Relaxed structures: F-43m CdTe(111)B on P-3m1 BaMg2Sb2(0001)

4 cells of CdTe(111)B on 4 of BaMg2Sb2(0001), with [10-1] along [11-20]; the film is strained by +3.5% and +3.5% in the plane and −2.6% along its normal. The learned potential PET-MAD placed the film on the substrate, for up to three pairs of terminations. DFT then relaxed up to 6 Å on each side of the interface, with the rest of the substrate held and the rest of the film rigid, and the same atoms of each slab alone.

The strained slab of F-43m CdTe(111)B alone (24 Cd and 24 Te atoms), relaxed in r2SCAN+rVV10:
48
Lattice="9.5518 0 0 -4.7759 8.2721 0 0 0 33.6" pbc="T T F"
Cd -0.066 8.248 7.139
Te -0.054 2.72 7.827
Te 4.721 2.619 8.076
Te -2.352 6.91 8.063
Te 2.229 6.917 8.062
Cd 4.704 5.493 8.736
Cd 2.146 1.448 9.012
Cd 7.289 1.457 9.012
Cd -0.067 5.267 9.008
Te 4.723 5.473 11.602
Te 2.331 1.339 11.817
Te 7.115 1.338 11.817
Te -0.053 5.469 11.815
Cd 2.334 4.095 12.574
Cd 7.109 4.095 12.574
Cd -0.055 8.231 12.574
Cd 4.721 8.231 12.574
Te 2.334 4.096 15.412
Te 7.11 4.096 15.412
Te -0.054 8.232 15.412
Te 4.722 8.232 15.412
Cd -0.055 2.716 16.244
Cd 4.721 2.716 16.244
Cd -2.442 6.852 16.244
Cd 2.334 6.852 16.244
Te -0.054 2.717 19.081
Te 4.722 2.717 19.081
Te -2.442 6.853 19.081
Te 2.334 6.853 19.081
Cd 2.333 1.337 19.914
Cd 7.109 1.337 19.914
Cd -0.054 5.473 19.914
Cd 4.721 5.473 19.914
Te 2.334 1.339 22.751
Te 7.11 1.339 22.751
Te -0.054 5.475 22.751
Te 4.722 5.475 22.751
Cd 7.11 4.097 23.549
Cd 2.334 4.112 23.608
Cd -0.041 8.226 23.613
Cd 4.711 8.227 23.607
Cd 0.121 2.605 26.441
Cd 4.539 2.611 26.444
Te 7.103 4.093 26.41
Te 2.328 4.296 26.442
Cd -2.45 7.054 26.445
Te 0.113 8.127 26.449
Te 4.54 8.124 26.442

The interface (12 Ba, 24 Cd, 24 Mg, 24 Sb and 24 Te atoms), relaxed in r2SCAN+rVV10:
108
Lattice="9.5518 0 0 -4.7759 8.2721 0 0 0 60.48" pbc="T T F"
Mg 2.383 1.381 6.928
Mg 7.159 1.381 6.928
Mg -0.004 5.517 6.928
Mg 4.771 5.517 6.928
Sb -0.002 2.758 7.461
Sb 4.774 2.758 7.461
Sb -2.39 6.894 7.461
Sb 2.386 6.894 7.461
Ba 0.001 0.003 9.765
Ba 4.777 0.003 9.765
Ba -2.387 4.139 9.765
Ba 2.389 4.139 9.765
Sb 2.388 1.379 11.948
Sb 7.164 1.379 11.948
Sb 0 5.515 11.948
Sb 4.776 5.515 11.948
Mg 0 2.757 12.825
Mg 4.776 2.757 12.825
Mg -2.388 6.893 12.825
Mg 2.388 6.893 12.825
Mg 2.388 1.379 14.844
Mg 7.164 1.379 14.844
Mg 0 5.515 14.844
Mg 4.776 5.515 14.844
Sb 0 2.757 15.721
Sb 4.776 2.757 15.721
Sb -2.388 6.893 15.721
Sb 2.388 6.893 15.721
Ba 0 0 17.909
Ba 4.776 0 17.909
Ba -2.388 4.136 17.909
Ba 2.388 4.136 17.909
Sb 2.388 1.379 20.097
Sb 7.164 1.379 20.097
Sb 0 5.515 20.097
Sb 4.776 5.515 20.097
Mg 0 2.757 20.974
Mg 4.776 2.757 20.974
Mg -2.388 6.893 20.974
Mg 2.388 6.893 20.974
Mg 2.388 1.379 22.992
Mg 7.164 1.379 22.992
Mg 0 5.515 22.992
Mg 4.776 5.515 22.992
Sb 0 2.757 23.87
Sb 4.776 2.757 23.87
Sb -2.388 6.893 23.87
Sb 2.388 6.893 23.87
Ba 4.778 0.004 26.069
Ba 9.541 0.003 26.07
Ba 2.387 4.135 26.1
Ba 7.159 4.128 26.07
Sb 2.377 1.376 28.347
Sb 7.151 1.381 28.268
Sb -0.012 5.516 28.352
Sb 4.77 5.518 28.352
Mg -2.397 6.896 28.872
Mg -0.034 2.74 28.98
Mg 4.789 2.744 28.988
Mg 2.381 6.923 28.981
Te 0.01 2.811 31.901
Te 4.649 2.8 31.913
Te 2.33 6.819 31.9
Cd 8.997 0.297 32.949
Cd 2.326 4.146 32.95
Cd 5.213 0.285 32.956
Cd 7.106 3.57 32.958
Te 7.101 4.151 35.721
Te -0.081 8.259 35.718
Te 4.728 8.26 35.715
Te 2.326 4.133 35.768
Cd 2.324 1.391 36.563
Cd 7.102 1.372 36.574
Cd -0.046 5.502 36.564
Cd 4.7 5.504 36.564
Te 2.32 1.377 39.392
Te 7.096 1.377 39.392
Te -0.068 5.513 39.392
Te 4.708 5.513 39.392
Cd -0.07 2.756 40.224
Cd 4.706 2.756 40.224
Cd -2.457 6.892 40.224
Cd 2.319 6.892 40.224
Te -0.068 2.756 43.061
Te 4.708 2.756 43.061
Te -2.456 6.892 43.061
Te 2.32 6.892 43.061
Cd 2.319 4.134 43.894
Cd 7.094 4.134 43.894
Cd -0.069 8.27 43.894
Cd 4.706 8.27 43.894
Te 2.32 4.135 46.731
Te 7.096 4.135 46.731
Te -0.068 8.271 46.731
Te 4.708 8.271 46.731
Cd 2.318 1.377 47.564
Cd 7.094 1.377 47.564
Cd -0.069 5.513 47.564
Cd 4.706 5.513 47.564
Te 2.571 1.593 50.266
Te 7.271 1.345 50.403
Te 4.719 5.658 50.431
Cd 4.986 2.88 50.46
Te -0.319 5.426 50.645
Cd 2.101 6.804 50.708
Cd 0.204 2.619 51.601
Cd -2.827 7.424 51.618
Te 0.534 0.608 53.531

The strained slab of F-43m CdTe(111)B alone (24 Cd and 24 Te atoms), relaxed in r2SCAN+rVV10:
48
Lattice="9.5518 0 0 -4.7759 8.2721 0 0 0 35.84" pbc="T T F"
Te 0 2.753 7.078
Te 4.668 2.807 7.078
Te 2.293 6.824 7.077
Cd 8.887 0.307 8.221
Cd 5.284 0.352 8.218
Cd 7.123 3.454 8.216
Cd 2.323 4.127 8.174
Te 2.31 4.127 11.003
Te 7.087 4.142 10.958
Te -0.092 8.256 10.957
Te 4.71 8.255 10.964
Cd 2.314 1.391 11.789
Cd 7.086 1.369 11.812
Cd -0.058 5.492 11.791
Cd 4.68 5.492 11.79
Te 2.302 1.366 14.63
Te 7.078 1.366 14.63
Te -0.086 5.502 14.63
Te 4.69 5.502 14.63
Cd -0.087 2.744 15.462
Cd 4.689 2.744 15.462
Cd -2.475 6.88 15.462
Cd 2.301 6.88 15.462
Te -0.086 2.745 18.299
Te 4.69 2.745 18.299
Te -2.474 6.881 18.299
Te 2.302 6.881 18.299
Cd 2.301 4.123 19.132
Cd 7.077 4.123 19.132
Cd -0.087 8.259 19.132
Cd 4.689 8.259 19.132
Te 2.302 4.123 21.969
Te 7.078 4.123 21.969
Te -0.086 8.26 21.969
Te 4.69 8.26 21.969
Cd 2.301 1.366 22.802
Cd 7.077 1.366 22.802
Cd -0.087 5.502 22.802
Cd 4.689 5.502 22.802
Te 2.553 1.582 25.503
Te 7.254 1.334 25.641
Cd 4.968 2.869 25.698
Te 4.701 5.646 25.669
Te -0.336 5.415 25.883
Cd 2.083 6.793 25.946
Cd 0.187 2.608 26.839
Cd -2.845 7.413 26.856
Te 0.516 0.597 28.769
